Relaxed structures from a DFT study of the Σ21 (111) twist grain boundary in rock-salt MgO

They can include metastable forms and reference structures, such as a clean host or a free molecule. Learned potentials proposed many of the starting structures, and made any amorphous part.

One form of the boundary (105 Mg and 105 O atoms), relaxed in r2SCAN:
210
Lattice="6.8109 3.9323 0 -6.8109 3.9323 0 -0.9744 -0.561 36.802" pbc="T T T"
O -0.486 1.405 0
O -3.405 1.966 0
O 4.379 3.089 0
O 1.46 3.652 0
O -1.46 4.213 0
O -4.379 4.775 0
O 0.486 6.46 0
Mg 1.135 1.967 1.213
Mg -1.784 2.528 1.214
Mg -4.703 3.09 1.214
Mg 6 3.651 1.214
Mg 3.082 4.213 1.213
Mg 0.162 4.775 1.214
Mg -2.757 5.336 1.214
O 2.757 2.528 2.427
O -0.161 3.092 2.427
O -3.084 3.651 2.427
O -6.001 4.213 2.428
O 4.704 4.773 2.427
O 1.784 5.337 2.428
O -1.135 5.898 2.428
Mg -0.485 1.407 3.64
Mg -3.404 1.964 3.64
Mg 4.379 3.084 3.642
Mg 1.465 3.655 3.642
Mg -1.462 4.213 3.64
Mg -4.384 4.778 3.642
Mg 0.487 6.46 3.64
O -1.784 2.528 4.847
O 1.132 1.97 4.854
O -4.71 3.09 4.857
O 6.003 3.645 4.857
O 3.086 4.214 4.854
O 0.166 4.781 4.857
O -2.758 5.333 4.854
Mg -0.14 3.109 6.047
Mg -3.108 3.661 6.047
Mg 4.708 4.746 6.047
Mg 2.757 2.528 6.079
Mg -6.022 4.201 6.086
Mg 1.784 5.362 6.086
Mg -1.114 5.886 6.086
O -0.502 1.419 7.27
O -3.386 1.973 7.271
O 4.379 3.053 7.272
O 1.491 3.671 7.272
O -1.464 4.193 7.271
O -4.411 4.793 7.272
O 0.487 6.46 7.329
Mg -1.784 2.528 8.264
Mg 1.064 1.872 8.504
Mg 3.035 4.323 8.503
Mg -2.639 5.322 8.503
Mg -4.818 3.319 8.649
Mg 5.859 3.438 8.65
Mg 0.418 4.76 8.649
O 0.379 0.304 9.794
O -0.94 5.514 9.794
O 2.018 5.699 9.794
O 1.084 3.168 9.925
O 4.146 3.657 9.926
O -3.772 4.694 9.925
O -1.785 2.529 10.094
Mg -1.466 0.876 11.118
Mg 1.482 1.403 11.133
Mg -3.375 3.078 11.117
Mg -0.513 3.631 11.117
Mg 2.418 4.194 11.133
Mg -2.443 5.92 11.133
Mg 0.486 6.461 11.087
O 2.756 2.528 12.33
O -5.022 3.629 12.316
O 0.787 4.782 12.316
O -1.119 7.039 12.317
O -0.145 1.95 12.351
O -2.103 4.238 12.35
O 3.706 5.33 12.351
Mg 0.166 0.277 13.543
Mg 1.127 3.088 13.549
Mg 4.055 3.659 13.549
Mg -3.725 4.77 13.549
Mg -0.81 5.343 13.543
Mg 2.102 5.897 13.543
Mg -1.784 2.528 13.551
O -1.461 0.843 14.763
O 1.464 1.4 14.759
O -3.406 3.091 14.762
O -0.487 3.652 14.762
O 2.425 4.212 14.759
O -2.432 5.905 14.759
O 0.486 6.461 14.759
Mg -3.083 1.405 15.974
Mg -0.162 1.965 15.974
Mg 2.756 2.528 15.973
Mg -5.027 3.651 15.974
Mg -2.108 4.215 15.974
Mg 0.809 4.775 15.974
Mg -1.136 7.023 15.974
O 0.162 0.281 17.188
O -1.784 2.528 17.188
O 1.134 3.089 17.188
O 4.053 3.652 17.188
O -3.73 4.776 17.187
O -0.812 5.338 17.187
O 2.107 5.898 17.187
Mg -1.46 0.843 18.401
Mg 1.459 1.404 18.401
Mg -3.406 3.09 18.401
Mg -0.487 3.652 18.401
Mg 2.431 4.213 18.401
Mg -2.434 5.899 18.401
Mg 0.486 6.46 18.401
O -3.082 1.405 19.615
O -0.163 1.966 19.615
O 2.755 2.528 19.615
O -5.027 3.651 19.614
O -2.109 4.214 19.614
O 0.81 4.775 19.614
O -1.136 7.023 19.614
Mg 0.161 0.28 20.828
Mg -1.784 2.529 20.828
Mg 1.133 3.089 20.828
Mg 4.052 3.652 20.828
Mg -3.73 4.775 20.829
Mg -0.812 5.339 20.828
Mg 2.109 5.898 20.828
O -1.46 0.843 22.043
O 1.457 1.398 22.043
O -3.4 3.092 22.043
O -0.488 3.652 22.04
O 2.432 4.213 22.04
O -2.438 5.903 22.043
O 0.486 6.461 22.039
Mg -3.076 1.406 23.259
Mg -0.164 1.961 23.259
Mg 2.751 2.533 23.253
Mg -5.029 3.645 23.253
Mg -2.102 4.216 23.253
Mg 0.81 4.775 23.251
Mg -1.14 7.027 23.259
O 0.144 0.264 24.485
O -4.68 1.974 24.451
O -1.761 2.522 24.486
O 1.129 3.066 24.452
O 4.047 3.675 24.486
O -3.73 4.775 24.472
O -0.829 5.354 24.451
Mg -1.46 0.843 25.715
Mg 1.469 1.383 25.669
Mg -3.393 3.109 25.669
Mg -0.461 3.673 25.685
Mg 2.4 4.225 25.685
Mg -2.457 5.901 25.669
Mg 0.491 6.427 25.684
O 0.81 4.775 26.708
O 2.798 2.61 26.877
O -5.12 3.647 26.876
O -2.059 4.136 26.877
O -2.993 1.604 27.008
O -0.035 1.789 27.008
O -1.354 7 27.008
Mg -1.392 2.543 28.153
Mg -6.833 3.866 28.152
Mg 3.843 3.985 28.153
Mg 1.665 1.981 28.299
Mg -4.009 2.981 28.299
Mg -2.038 5.432 28.298
Mg 0.809 4.776 28.538
O -1.461 0.843 29.473
O 3.436 2.511 29.53
O 0.489 3.111 29.531
O -2.466 3.633 29.53
O -5.353 4.251 29.53
O 2.411 5.331 29.531
O -0.473 5.885 29.532
Mg 0.139 1.418 30.716
Mg -2.759 1.942 30.716
Mg 5.047 3.102 30.716
Mg -3.731 4.776 30.723
Mg -5.683 2.557 30.755
Mg 2.134 3.643 30.755
Mg -0.834 4.195 30.755
O 1.784 1.971 31.948
O -1.141 2.522 31.945
O -4.06 3.089 31.948
O -6.978 3.659 31.945
O 3.736 4.213 31.945
O -2.107 5.334 31.948
O 0.809 4.776 31.955
Mg -1.461 0.843 33.162
Mg 3.409 2.525 33.16
Mg 0.487 3.09 33.162
Mg -2.439 3.649 33.16
Mg -5.353 4.22 33.16
Mg 2.43 5.339 33.162
Mg -0.489 5.897 33.162
O 0.16 1.406 34.374
O -2.759 1.966 34.374
O -5.679 2.531 34.375
O 5.026 3.09 34.374
O 2.109 3.652 34.375
O -0.813 4.212 34.375
O -3.731 4.776 34.375
Mg 1.783 1.967 35.588
Mg -1.137 2.529 35.588
Mg -4.056 3.091 35.589
Mg -6.974 3.652 35.588
Mg 3.728 4.213 35.588
Mg 0.809 4.776 35.588
Mg -2.109 5.336 35.589

One form of the boundary (103 Mg and 103 O atoms), relaxed in r2SCAN:
206
Lattice="6.8109 3.9323 0 -6.8109 3.9323 0 -1.9435 -3.3703 36.7732" pbc="T T T"
Mg -0.487 1.404 0.001
Mg -3.405 1.966 0
Mg 4.377 3.091 0
Mg 1.459 3.651 0
Mg -1.459 4.213 0
Mg -4.377 4.774 0
Mg 0.487 6.46 -0.001
O 1.136 1.965 1.215
O -1.784 2.528 1.214
O -4.7 3.09 1.212
O 5.998 3.653 1.212
O 3.08 4.213 1.215
O 0.162 4.774 1.212
O -2.756 5.338 1.214
Mg 2.757 2.528 2.427
Mg -0.164 3.089 2.429
Mg -3.079 3.65 2.429
Mg -6 4.213 2.424
Mg 4.703 4.778 2.429
Mg 1.784 5.337 2.424
Mg -1.135 5.899 2.424
O -0.485 1.405 3.643
O -3.406 1.966 3.643
O 4.377 3.097 3.643
O 1.455 3.646 3.644
O -1.459 4.214 3.643
O -4.371 4.774 3.643
O 0.487 6.461 3.62
Mg -4.713 3.089 4.846
Mg 6.007 3.643 4.846
Mg 0.167 4.786 4.846
Mg 1.139 1.965 4.855
Mg -1.783 2.528 4.869
Mg 3.078 4.211 4.855
Mg -2.757 5.341 4.855
O 0.828 0.259 6.036
O 1.757 5.334 6.035
O -1.124 5.924 6.035
O -2.102 0.882 6.099
O 2.757 2.528 6.067
O -0.199 3.075 6.099
O -3.049 3.627 6.099
Mg -0.407 1.283 7.225
Mg -3.55 1.959 7.225
Mg -1.393 4.343 7.225
Mg 4.358 3.095 7.313
Mg 1.467 3.631 7.313
Mg -4.363 4.792 7.313
Mg 0.487 6.461 7.387
O 1.025 1.919 8.436
O 3.096 4.334 8.436
O -2.66 5.265 8.436
O -0.905 -0.305 8.477
O -4.676 3.185 8.477
O 0.232 4.705 8.477
Mg 0.211 0.365 9.929
Mg -4.653 1.884 9.929
Mg -0.905 5.336 9.93
Mg 1.009 3.156 9.965
Mg 4.176 3.729 9.965
Mg -3.721 4.632 9.965
O -6.323 2.528 11.018
O -1.405 0.776 11.148
O 1.482 1.415 11.09
O 4.361 1.98 11.09
O -3.488 3.078 11.148
O -0.453 3.731 11.148
O 2.432 4.19 11.09
Mg -1.123 -0.846 12.344
Mg -3.039 1.432 12.285
Mg -0.204 1.988 12.285
Mg 2.758 2.528 12.329
Mg -5.034 3.645 12.344
Mg -2.104 4.165 12.285
Mg 0.811 4.786 12.344
O 0.172 0.277 13.534
O -4.709 1.961 13.534
O -1.782 2.528 13.532
O 1.136 3.086 13.53
O 4.053 3.654 13.53
O -3.725 4.777 13.53
O -0.81 5.346 13.534
Mg -1.458 0.842 14.744
Mg 1.458 1.408 14.742
Mg 4.379 1.963 14.742
Mg -3.404 3.09 14.744
Mg -0.485 3.652 14.744
Mg 2.438 4.214 14.742
Mg -6.323 2.528 14.759
O -1.134 -0.842 15.961
O -3.079 1.405 15.958
O -0.162 1.966 15.958
O 2.758 2.528 15.959
O -5.025 3.652 15.961
O -2.106 4.213 15.958
O 0.812 4.774 15.961
Mg -2.756 -0.281 17.172
Mg 0.164 0.282 17.174
Mg 3.082 0.843 17.172
Mg -4.7 1.966 17.174
Mg -1.782 2.528 17.172
Mg 1.137 3.09 17.172
Mg -0.81 5.336 17.174
O -4.377 0.281 18.387
O -1.458 0.843 18.387
O 1.46 1.405 18.387
O 4.38 1.966 18.386
O -6.323 2.528 18.387
O -3.404 3.089 18.387
O -0.485 3.651 18.387
Mg -1.133 -0.842 19.599
Mg -3.08 1.404 19.601
Mg -0.161 1.966 19.601
Mg 2.757 2.528 19.599
Mg -5.026 3.651 19.601
Mg -2.107 4.212 19.599
Mg 0.812 4.775 19.601
O -2.755 -0.28 20.813
O 0.163 0.282 20.815
O 3.081 0.842 20.813
O -4.702 1.966 20.814
O -1.782 2.528 20.816
O 1.136 3.089 20.815
O -0.809 5.336 20.813
Mg -4.381 0.28 22.031
Mg -1.459 0.842 22.029
Mg 1.461 1.404 22.029
Mg 4.379 1.966 22.014
Mg -6.322 2.532 22.031
Mg -3.402 3.087 22.031
Mg -0.486 3.652 22.029
O -1.134 -0.852 23.24
O 1.782 -0.282 23.243
O -5.996 0.841 23.243
O -3.08 1.408 23.243
O -0.161 1.966 23.241
O 2.766 2.533 23.239
O -2.116 4.217 23.24
Mg -2.754 -0.292 24.429
Mg 3.091 0.85 24.429
Mg -4.702 1.966 24.444
Mg -0.82 5.34 24.429
Mg 0.16 0.329 24.488
Mg -1.739 2.506 24.488
Mg 1.095 3.063 24.488
O -1.49 0.763 25.625
O 1.545 1.416 25.626
O -0.539 3.718 25.625
O -4.376 0.304 25.683
O -6.305 2.514 25.683
O -3.426 3.08 25.684
O 4.379 1.966 25.756
Mg -1.039 -0.842 26.843
Mg 1.778 -0.138 26.808
Mg -6.12 0.765 26.809
Mg -2.953 1.339 26.808
Mg 2.709 2.61 26.844
Mg -2.155 4.13 26.844
O 0.716 -0.771 28.338
O -2.175 -0.211 28.297
O -5.039 0.161 28.337
O 2.732 1.309 28.296
O -2.969 2.575 28.338
O -1.038 4.799 28.296
Mg -2.431 -1.967 29.386
Mg 2.42 -0.298 29.46
Mg -0.551 0.151 29.548
Mg -3.41 0.863 29.46
Mg -6.301 1.4 29.46
Mg 1.606 2.535 29.548
Mg -1.536 3.211 29.548
O -0.82 -1.43 30.738
O -3.7 -0.84 30.738
O 1.106 0.867 30.674
O -1.745 1.419 30.674
O -4.701 1.966 30.706
O 0.159 3.612 30.674
O -2.771 4.235 30.738
Mg 0.813 -0.847 31.918
Mg -2.11 -0.291 31.927
Mg -5.022 0.283 31.918
Mg -7.951 0.851 31.927
Mg 2.77 1.406 31.927
Mg -0.16 1.966 31.904
Mg -3.083 2.53 31.918
O 2.428 -0.279 33.13
O -0.484 0.28 33.13
O -3.398 0.848 33.13
O -6.32 1.398 33.13
O 1.462 2.528 33.13
O -1.458 3.09 33.13
O -2.43 -1.966 33.153
Mg -0.809 -1.405 34.35
Mg -3.727 -0.842 34.349
Mg -6.646 -0.283 34.344
Mg 4.056 0.281 34.35
Mg 1.135 0.844 34.344
Mg -1.78 1.406 34.344
Mg -4.7 1.966 34.346
O 0.813 -0.843 35.559
O -2.105 -0.279 35.562
O -5.023 0.281 35.558
O -7.942 0.841 35.562
O 2.757 1.404 35.562
O -0.16 1.966 35.559
O -3.079 2.529 35.558

The cleaved cell (6 Mg and 6 O atoms, net moment 0.8 μB), relaxed in r2SCAN:
12
Lattice="2.919 -0.5618 0 -0.973 2.8088 0 0 0 27.5623" pbc="T T F"
Mg 0.325 1.685 7.238
O 0.001 0 8.407
Mg 1.622 0.561 9.711
O 0.325 1.685 10.835
Mg 0.001 0 12.143
O 1.622 0.561 13.267
Mg 0.325 1.685 14.575
O 0.001 0 15.698
Mg 1.622 0.561 17.007
O 0.325 1.685 18.121
Mg 0.001 0 19.472
O 1.622 0.561 20.325
